Relaxed structures: amorphous Si35Ti7Te58 oxide

A learned potential made each cell by melting and quenching, and DFT then relaxed it at 0 K.

A cell of the glass, with its volume free (O66Si12Te19Ti2), relaxed in r2SCAN+rVV10:
99
Lattice="11.4234 0 0 0 11.4234 0 0 0 11.4234" pbc="T T T"
O 5.092 1.201 0.155
O 6.26 3.938 0.246
O 9.198 9.061 0.185
O 0.822 2.458 0.369
O 6.579 9.774 0.375
O 9.631 0.309 0.456
O 10.21 4.401 0.674
Te 4.38 9.481 0.716
Si 1.761 1.209 0.821
Si 5.999 5.426 0.883
O 2.454 9.168 1.032
O 0.94 11.42 1.469
Te 0.504 4.213 1.644
O 4.605 5.306 1.687
O 2.971 1.707 1.815
O 7.199 5.874 1.851
O 4.786 8.064 1.856
Si 9.359 9.206 1.852
O 10.962 9.078 1.952
Te 4.885 1.276 2.088
O 4.637 10.787 2.119
O 7.018 1.075 2.18
Te 8.893 1.061 2.211
Ti 1.257 9.792 2.294
O 11.321 6.065 2.401
Te 3.354 6.654 2.413
O 8.454 8.044 2.484
O 8.842 10.579 2.572
O 11.358 3.288 3.089
Te 8.492 6.183 3.239
O 1.608 7.927 3.241
O 2.431 4.961 3.355
Si 0.354 6.992 3.646
O 2.338 10.445 3.609
O 8.108 4.286 3.992
O 4.19 6.97 4.06
O 9.288 0.949 4.249
O 10.546 7.824 4.334
O 11.364 10.604 4.34
O 5.488 4.78 4.652
O 7.418 6.91 4.664
O 4.642 0.579 4.858
O 3.328 2.958 4.893
Si 1.468 10.818 4.914
Te 1.929 4.388 5.088
O 0.695 6.159 5.05
Te 6.938 3.549 5.307
Si 4.615 5.962 5.299
Te 9.594 10.508 5.25
O 1.716 0.924 5.362
Te 6.07 10.083 5.518
Te 10.274 2.186 5.63
O 7.317 11.384 5.787
Te 3.547 1.476 6.049
O 3.221 5.434 6.008
O 1.849 9.8 6.119
Ti 10.903 7.44 6.167
O 8.696 2.803 6.337
O 5.338 6.876 6.431
O 7.311 8.863 6.403
O 10.237 0.419 6.493
O 9.463 6.503 6.552
Te 7.459 6.841 6.629
O 10.453 9.227 6.613
O 7.182 4.84 6.683
O 5.115 2.753 6.961
O 4.944 10.276 7.099
O 11.404 2.704 7.268
O 0.894 7.66 7.446
Te 1.029 9.482 7.874
Si 5.122 3.1 8.509
Si 4.381 9.793 8.527
O 1.817 4.22 8.633
O 2.849 9.318 8.56
O 4.585 4.607 8.92
Te 0.274 2.524 9.09
Te 5.345 6.606 9.14
O 6.581 2.973 9.174
O 5.292 8.598 9.21
O 4.041 2.187 9.34
O 10.154 1.354 9.396
O 10.684 4.059 9.497
O 3.478 6.691 9.541
O 4.593 11.06 9.531
O 0.28 8.779 9.812
O 8.142 11.118 9.815
Te 2.741 4.926 10.051
Si 4.058 0.923 10.342
O 8.276 4.698 10.282
O 10.073 6.519 10.377
Te 7.738 9.361 10.441
Si 9.072 0.887 10.498
Si 7.307 3.42 10.535
Si 9.85 4.906 10.593
O 1.274 6.048 10.713
O 2.559 0.654 10.888
O 8.169 2.152 10.996
O 5.84 6.491 11.025
Te 0.116 7.532 11.133

A cell of the glass, with its volume free (O66Si11Te19Ti3), relaxed in r2SCAN+rVV10:
99
Lattice="11.4764 0 0 0 11.4764 0 0 0 11.4764" pbc="T T T"
O 9.158 5.84 0.01
O 8.373 3.42 0.081
Ti 11.321 0.281 0.353
Si 9.678 4.336 0.398
Si 1.607 6.535 0.361
Te 7.703 1.713 0.57
O 11.473 6.672 0.64
Si 2.152 9.53 0.748
O 6.011 2.552 0.846
O 0.721 10.252 0.903
O 2.292 5.242 1.009
O 5.463 6.147 0.984
O 2.163 7.928 0.98
Si 4.571 1.826 1.078
O 3.465 2.934 1.432
O 10.211 0.974 1.496
O 5.617 9.587 1.681
O 3.075 10.216 1.853
O 10.02 4.273 1.977
O 0.896 3.069 2.142
O 4.779 0.651 2.153
Te 7.547 9.245 2.171
O 7.743 11.077 2.294
Si 4.547 10.54 2.42
O 8.045 2.165 2.498
Te 2.556 4.053 2.657
Te 5.108 6.511 2.933
Si 11.086 3.58 2.993
O 6.972 5.98 3.158
O 4.563 4.779 3.252
O 9.108 8.932 3.44
Te 9.14 0.969 3.524
O 2.211 6.684 3.69
Te 0.476 7.256 3.715
O 10.409 2.426 3.901
O 0.758 9.127 3.871
O 0.084 4.743 4.032
O 6.765 8.807 3.977
O 4.441 10.219 4.008
O 2.874 2.316 4.08
Te 7.864 4.943 4.525
Te 1.708 10.595 4.805
O 8.248 1.646 5.115
O 8.748 6.485 5.126
O 5.18 6.999 5.112
Ti 8.603 8.329 5.093
O 6.513 11.269 5.364
Te 5.674 9.566 5.459
O 0.193 6.819 5.637
O 0.14 11.134 5.682
Te 3.002 2.2 5.932
O 6.631 4.758 5.882
Te 0.832 5.031 6.004
O 10.071 8.878 6.08
O 2.239 9.268 6.055
O 2.846 0.356 6.169
O 1.205 2.714 6.299
O 7.351 8.883 6.304
O 10.547 4.267 6.481
Te 4.775 5.823 6.543
Ti 7.504 0.73 6.629
Te 10.491 2.377 6.899
O 3.069 6.851 6.852
O 9.279 11.422 6.925
O 6.277 2.068 7.268
Si 2.507 8.286 7.3
Te 10.608 10.172 7.289
O 8.724 2.472 7.661
O 0.83 5.344 8.001
O 5.649 6.569 7.971
O 6.824 11.079 8.033
O 1.122 8.015 8.142
O 3.525 9.056 8.297
O 11.209 2.384 8.707
Te 6.992 3.142 8.664
O 9.382 9.289 8.708
O 2.543 1.99 8.884
Si 0.728 6.649 8.945
Te 6.838 9.441 8.977
Te 4.275 1.416 9.263
O 4.995 3.18 9.274
O 10.721 6.826 9.566
O 7.178 1.757 9.906
Si 3.914 9.07 9.867
O 5.244 10.003 9.943
Te 0.973 3.089 9.976
O 1.736 6.434 10.209
Si 9.375 9.75 10.274
O 4.187 7.576 10.443
O 6.963 7.617 10.528
O 7.804 10.167 10.492
O 10.295 11.043 10.496
Te 5.657 6.345 10.579
O 2.729 9.766 10.713
O 10.915 3.906 10.933
O 0.907 1.547 11.017
O 4.068 1.168 11.137
Si 10.233 6.989 11.105
O 9.74 8.523 11.286

A cell of the glass, with its volume free (O68Si12Te20Ti2), relaxed in r2SCAN+rVV10:
102
Lattice="11.4055 0 0 0 11.4055 0 0 0 11.4055" pbc="T T T"
O 9.939 0.812 0.009
O 8.696 8.483 0.046
Te 6.33 3.924 0.274
O 2.728 6.087 0.26
O 3.045 0.991 0.519
Te 7.092 9.309 0.522
O 10.928 9.8 0.522
O 4.454 7.963 0.594
Te 0.263 0.28 0.797
Te 0.622 8.316 0.804
O 2.248 9.407 0.785
O 5.298 5.532 0.861
Te 4.753 0.668 1.066
O 7.651 11.005 1.07
Te 8.916 1.284 1.582
Si 3.598 8.961 1.564
O 1.173 4.223 1.685
O 4.577 10.266 1.706
O 10.159 2.895 1.767
O 10.532 6.476 1.842
O 6.562 3.586 2.106
O 10.257 0.268 2.43
O 6.94 8.641 2.352
Si 0.081 3.409 2.557
O 0.525 8.911 2.782
O 8.385 5.33 2.91
O 3.235 8.17 2.921
O 3.652 4.926 2.993
O 4.415 1.044 3.183
O 0.826 2.185 3.38
Si 7.248 4.316 3.436
Te 4.786 6.333 3.524
Te 10.068 6.128 3.556
O 10.867 4.376 3.779
Si 7.02 9.258 3.864
O 6.823 10.916 3.922
O 7.827 3.058 4.248
O 1.084 6.564 4.227
O 6.104 5.105 4.273
Te 1.459 8.411 4.367
O 8.432 8.854 4.518
Te 5.542 0.809 4.633
Si 0.336 1.399 4.736
Te 2.459 4.741 4.685
Te 10.02 10.177 4.737
O 5.785 8.595 4.751
O 0.48 11.196 4.796
O 10.147 1.732 4.935
O 3.647 6.282 5.077
O 11.043 8.655 5.222
O 3.883 3.544 5.519
O 4.54 10.945 5.575
Ti 8.963 2.901 5.703
O 1.097 2.072 6.033
O 8.688 4.637 6.303
O 3.679 8.675 6.527
O 9.376 10.435 6.53
Te 5.476 9.322 6.588
O 7.908 1.766 6.707
O 1.901 4.843 6.661
O 10.473 3.37 7.096
O 1.541 7.388 7.248
O 5.945 7.468 7.261
Si 0.246 2.275 7.423
Te 3.959 3.617 7.448
O 4.457 5.413 7.543
O 10.841 0.91 7.715
O 5.782 3.08 7.662
Si 9.587 4.919 7.668
O 10.984 5.763 7.688
Si 1.184 5.852 7.734
Si 9.779 11.147 7.942
O 5.876 0.434 8.129
O 8.599 6.272 8.114
O 1.751 9.921 8.143
Te 2.856 8.373 8.267
Te 7.216 1.729 8.454
Te 6.14 6.119 8.527
O 4.479 9.836 8.622
O 8.434 0.181 8.73
O 1.202 2.575 8.677
O 10.557 10.048 8.844
O 9.169 4.011 9.077
O 3.465 0.957 9.156
O 1.8 5.577 9.193
Si 4.697 11.341 9.194
Si 0.665 9.975 9.396
Te 8.957 7.659 9.49
O 7.051 7.558 9.677
O 4.704 6.469 9.835
O 0.906 8.533 10.11
Ti 2.088 1.814 10.176
O 1.006 11.32 10.264
O 9.892 6.312 10.471
O 2.889 3.518 10.667
O 5.349 11.316 10.687
Te 9.374 4.436 10.931
Te 1.504 4.727 11.088
O 7.622 5.285 11.225
O 8.033 2.869 11.328
O 0.751 2.119 11.357
Si 4.301 6.472 11.39

A cell of the glass, with its volume free (O66Si12Te19Ti2), relaxed in r2SCAN+rVV10:
99
Lattice="11.3182 0 0 0 11.3182 0 0 0 11.3182" pbc="T T T"
O 2.736 7.302 0.003
O 8.179 1.341 0.243
O 7.708 5.593 0.231
Si 8.936 9.168 0.198
O 4.956 5.86 0.414
O 1.142 0.491 0.525
Te 10.595 0.495 0.847
O 4.903 2.753 0.819
O 7.662 9.964 0.783
Si 6.352 5.79 1.145
O 9.418 8.118 1.332
O 10.201 2.662 1.408
O 1.263 9.025 1.352
Te 2.332 5.464 1.804
O 0.416 5.853 1.775
O 6.711 7.185 1.993
O 1.786 3.595 2.096
O 6.269 4.578 2.246
Si 5.479 3.153 2.271
O 6.603 2.052 2.713
O 3.262 10.14 2.664
Si 1.916 9.213 2.821
Te 8.241 7.835 2.923
Si 10.434 2.728 3.019
O 9.166 6.173 2.958
Te 2.359 2.095 3.073
Si 10.748 5.743 3.085
O 0.394 1.759 3.329
O 4.222 3.105 3.299
Te 4.944 10.8 3.343
O 2.358 7.776 3.412
O 10.648 4.219 3.601
O 9.128 2.11 3.754
O 0.82 9.93 3.775
O 5.738 9.16 3.896
Si 7.566 1.77 3.991
O 2.259 5.228 4.031
O 11.306 6.739 4.245
O 7.404 0.179 4.291
O 7.181 7.24 4.669
Te 5.281 7.349 4.69
O 4.281 0.247 4.864
O 2.3 2.431 4.952
Te 1.746 6.688 5.041
O 9.961 10.649 4.983
O 7.038 2.693 5.221
Si 0.197 10.119 5.276
O 3.98 8.531 5.704
Te 8.235 10.31 5.77
O 8.103 5.054 5.901
Te 3.92 2.503 6.036
O 0.147 8.692 6.074
O 1.148 11.114 6.132
O 0.841 5.312 6.433
O 5.468 6.471 6.432
Te 8.286 3.259 6.66
O 3.253 4.167 6.754
Te 10.015 6.14 6.796
O 8.091 0.584 6.885
O 3.15 1.362 7.262
Ti 6.876 5.726 7.275
Te 3.682 9.534 7.287
O 5.734 10.187 7.335
O 10.618 1.095 7.358
Ti 1.15 1.18 7.473
Si 1.777 4.429 7.485
O 9.122 9.749 7.458
O 1.082 2.995 7.71
O 6.787 3.872 7.664
O 8.388 6.9 7.671
O 2.132 8.319 7.838
O 9.757 4.616 7.859
O 10.918 7.066 8.267
Te 0.353 8.815 8.253
Te 9.306 0.217 8.433
O 4.509 8.327 8.508
O 2.029 5.297 8.811
O 8.578 2.174 8.907
Te 6.276 9.185 8.868
O 1.366 0.327 9.102
O 6.702 6.144 9.186
O 7.433 10.879 9.544
O 4.219 3.746 9.735
Te 8.455 6.318 9.882
O 5.77 1.58 9.969
Te 3.554 5.628 10.062
O 8.5 8.209 10.235
O 0.618 8.378 10.156
O 5.32 9.965 10.332
Si 2.132 0.226 10.53
O 10.558 1.566 10.534
Si 4.511 2.414 10.579
O 3.277 1.339 10.688
Te 9.047 2.748 10.66
O 2.622 10.005 10.675
Te 6.449 0.091 11.14
O 10.099 10.241 11.066
Si 1.85 8.633 11.181
O 2.399 4.741 11.312

A cell of the glass, with its volume free (O66Si11Te19Ti3), relaxed in r2SCAN+rVV10:
99
Lattice="11.5317 0 0 0 11.5317 0 0 0 11.5317" pbc="T T T"
Te 4.161 4.856 0
O 7.147 8.227 0.048
O 5.562 6.167 0.092
O 9.037 0.467 0.261
Te 11.007 1.53 0.311
O 5.9 3.525 0.273
Si 4.88 0.415 0.477
O 11.477 11.204 0.487
O 1.341 1.983 0.65
O 4.374 10.381 0.552
O 6.403 0.408 0.986
Te 7.501 4.085 1.052
O 3.845 1.306 1.323
Te 5.718 7.874 1.317
Si 7.916 0.787 1.399
O 10.87 8.779 1.385
O 7.988 2.378 1.717
Si 2.419 1.832 1.868
O 3.78 5.627 1.909
O 10.203 4.591 2.042
O 10.587 1.783 2.159
Te 9.947 7.462 2.326
O 2.643 3.296 2.506
O 6.547 9.372 2.462
O 6.766 6.881 2.566
O 8.299 11.425 2.673
O 6.502 4.097 2.948
O 1.749 0.841 2.958
Si 2.949 4.801 3.014
Te 10.852 3.411 3.258
O 1.458 5.448 3.269
O 8.952 8.557 3.463
O 11.132 7.191 3.793
O 2.877 10.24 4.023
Si 7.655 0.143 4.125
O 6.243 0.911 4.071
Te 6.974 8.468 4.07
O 2.139 7.808 4.196
O 4.851 8.459 4.153
Si 2.306 0.177 4.337
Te 7.373 4.966 4.329
Si 1.043 6.63 4.313
O 9.348 3.525 4.406
O 3.663 4.782 4.458
O 8.874 1.016 4.823
O 3.474 1.157 4.858
O 7.468 10.266 4.96
O 5.933 5.869 5.174
Te 3.402 8.777 5.27
O 1.076 0.073 5.429
O 7.025 3.516 5.549
Ti 5.138 0.971 5.618
Si 4.405 5.537 5.682
O 0.939 6.057 5.818
Te 8.425 2.301 6.14
O 3.75 6.925 6.158
O 5.139 10.857 6.25
O 6.986 1.154 6.559
O 10.005 5.97 6.761
O 4.428 4.531 6.939
Si 0.694 0.082 6.996
Ti 6.921 10.461 7.067
O 4.471 1.823 7.224
O 10.786 0.794 7.265
Te 0.1 5.105 7.335
O 6.788 8.767 7.272
Te 9.101 7.715 7.394
O 8.829 10.571 7.426
O 0.569 10.113 7.618
O 1.786 0.948 7.812
O 7.874 6.352 8.034
O 10.916 7.833 8.145
Si 9.634 0.153 8.252
Ti 4.652 3.416 8.356
O 1.507 5.694 8.472
Te 3.497 0.663 8.646
O 8.701 1.443 8.642
Si 0.444 8.91 8.695
O 6.362 2.781 8.825
O 1.941 8.313 8.76
O 6.517 11.233 8.776
Te 3.126 6.816 9.017
O 10.542 4.9 9.226
O 3.309 2.444 9.31
Te 8.709 4.481 9.297
O 8.64 8.361 9.303
O 4.606 4.853 9.563
O 10.332 11.161 9.609
Te 7.038 7.377 9.734
Te 6.982 1.24 9.756
O 4.108 8.6 10.053
O 2.444 11.114 10.194
O 0.156 9.14 10.298
O 4.995 0.894 10.461
O 8.067 5.9 10.497
O 2.804 6.32 10.819
O 8.681 3.438 10.905
Te 2.909 9.566 11.142
Te 10.206 9.979 11.211

A cell of the glass, with its volume free (O68Si12Te20Ti2), relaxed in r2SCAN+rVV10:
102
Lattice="11.5115 0 0 0 11.5115 0 0 0 11.5115" pbc="T T T"
O 0.555 10.963 0.049
O 3.315 6.379 0.108
Te 7.866 10.377 0.124
Si 3.098 4.798 0.247
O 1.477 8.33 0.189
O 4.511 3.994 0.314
Te 11.159 9.197 0.276
Si 9.669 6.005 0.538
O 7.006 7.906 0.486
Si 10.505 3.039 0.568
O 10.556 4.65 0.564
O 3.943 8.875 0.562
Si 5.019 2.506 0.687
O 8.952 2.501 0.738
Te 6.529 6.239 1.048
O 10.52 7.21 1.212
O 9.292 9.798 1.18
O 8.324 5.653 1.413
O 7.52 0.316 1.487
O 3.845 1.779 1.51
O 0.078 2.521 1.642
O 6.403 2.696 1.556
Ti 2.736 7.856 1.627
Si 7.803 1.877 1.734
O 2.326 4.524 1.694
O 0.05 9.348 2.164
O 3.791 6.692 2.722
O 1.664 0.714 2.838
O 1.231 6.947 2.762
Te 3.531 0.394 2.897
O 2.8 9.162 2.897
Si 0.688 2.006 3.082
O 8.329 2.18 3.22
Te 11.122 7.777 3.18
O 5.329 9.617 3.158
O 4.59 4.267 3.268
Te 2.872 5.183 3.393
O 10.866 1.45 3.853
O 6.656 7.334 3.904
O 1.484 3.07 4.024
Te 7.064 9.461 4.004
O 3.971 1.695 4.182
Si 9.549 2.291 4.259
O 9.974 3.846 4.311
Te 3.941 9.063 4.469
O 7.152 11.503 4.509
Te 5.447 3.138 4.572
O 8.846 6.232 4.805
O 0.298 8.87 4.78
O 3.435 10.809 4.854
O 6.729 4.604 5.051
O 11.381 5.867 5.222
Si 9.905 5.132 5.271
O 9.065 9.33 5.399
Te 6.945 6.437 5.544
O 6.056 9.309 5.586
O 9.011 1.781 5.7
O 4.85 6.35 5.733
O 4.069 3.628 5.856
Te 2.381 2.571 6.094
Te 7.73 0.477 6.241
O 2.224 6.658 6.152
Te 10.657 9.102 6.27
O 11.046 10.98 6.425
O 1.413 4.148 6.529
Si 0.946 5.736 6.461
O 6.382 1.706 6.617
O 9.642 4.608 6.782
O 0.697 1.677 7.436
Te 3.922 6.395 7.37
O 3.988 8.254 7.559
Si 11.279 0.407 7.739
O 0.189 6.088 7.847
O 7.124 8.865 7.937
O 2.965 2.76 8.087
O 9.223 7.154 8.093
Te 5.527 9.865 8.096
O 9.841 0.948 8.278
Te 9.847 5.354 8.546
O 5.678 6.281 8.47
O 7.9 4.905 8.648
O 0.453 11.009 8.912
Te 5.703 1.776 8.996
O 5.5 3.737 9.038
O 6.505 11.294 8.996
Te 1.437 2.988 9.205
Si 6.405 5.046 9.25
O 7.549 2.158 9.389
Te 7.884 7.759 9.439
Ti 9.188 1.575 9.847
O 5.148 9.164 9.842
O 8.802 9.255 10.034
O 2.761 10.464 10.065
O 1.836 1.402 10.201
Si 1.386 11.337 10.216
Te 3.304 8.614 10.341
O 10.714 2.515 10.54
O 9.391 6.477 10.529
O 2.23 4.115 10.558
O 9.042 0.124 10.802
O 6.586 5.406 10.841
O 5.387 1.601 10.897
